Relaxed structures: F-43m InP(110) on R-3m BaTiF6(01-12)

3 cells of InP(110) on 2 of BaTiF6(01-12), with [1-1-2] along [2-1-10]; the film is strained by +1.9% and −4.5% in the plane and +0.9% along its normal. The learned potential PET-MAD placed the film on the substrate, for up to three pairs of terminations. DFT then relaxed up to 6 Å on each side of the interface, with the rest of the substrate held and the rest of the film rigid, and the same atoms of each slab alone.

The strained slab of F-43m InP(110) alone (33 In and 33 P atoms), relaxed in r2SCAN+rVV10:
66
Lattice="0 7.3458 0 -9.7385 0 0 0 0 34.56" pbc="T T F"
P -0.598 1.753 6.546
P -3.844 4.2 6.546
P -7.09 6.649 6.546
In -7.951 1.551 7.223
In -1.459 4 7.222
In -4.705 6.448 7.222
In -1.241 0.693 8.79
In -4.487 3.141 8.79
In -7.733 5.589 8.79
P -3.749 0.693 8.913
P -6.995 3.142 8.914
P -0.503 5.591 8.913
In -7.732 1.886 11.013
P -0.51 1.887 10.956
P -3.756 4.335 10.956
In -1.239 4.335 11.013
P -7.002 6.784 10.955
In -4.486 6.784 11.013
P -3.742 0.692 13.082
In -1.237 0.686 13.081
P -6.989 3.141 13.082
In -4.483 3.134 13.081
In -7.729 5.583 13.081
P -0.496 5.589 13.082
In -7.729 1.91 15.181
P -0.496 1.917 15.181
P -3.742 4.365 15.181
In -1.237 4.359 15.181
P -6.989 6.814 15.181
In -4.483 6.807 15.181
P -3.742 0.692 17.281
In -1.237 0.686 17.28
P -6.989 3.141 17.281
In -4.483 3.134 17.28
In -7.729 5.583 17.28
P -0.496 5.589 17.281
In -7.729 1.91 19.38
P -0.496 1.917 19.38
P -3.742 4.365 19.38
In -1.237 4.359 19.38
P -6.989 6.814 19.38
In -4.483 6.807 19.38
P -3.742 0.692 21.48
In -1.237 0.686 21.48
P -6.989 3.141 21.48
In -4.483 3.134 21.48
In -7.729 5.583 21.48
P -0.496 5.589 21.48
In -7.733 1.885 23.543
In -1.241 4.334 23.543
In -4.487 6.782 23.543
P -0.509 1.887 23.602
P -3.756 4.336 23.602
P -7.002 6.785 23.602
P -3.749 0.684 25.649
P -6.995 3.133 25.649
P -0.503 5.581 25.649
In -1.246 0.679 25.758
In -4.492 3.128 25.758
In -7.738 5.577 25.758
In -7.947 1.543 27.33
In -1.455 3.992 27.33
In -4.701 6.44 27.33
P -0.59 1.752 28.007
P -3.836 4.201 28.007
P -7.083 6.649 28.007
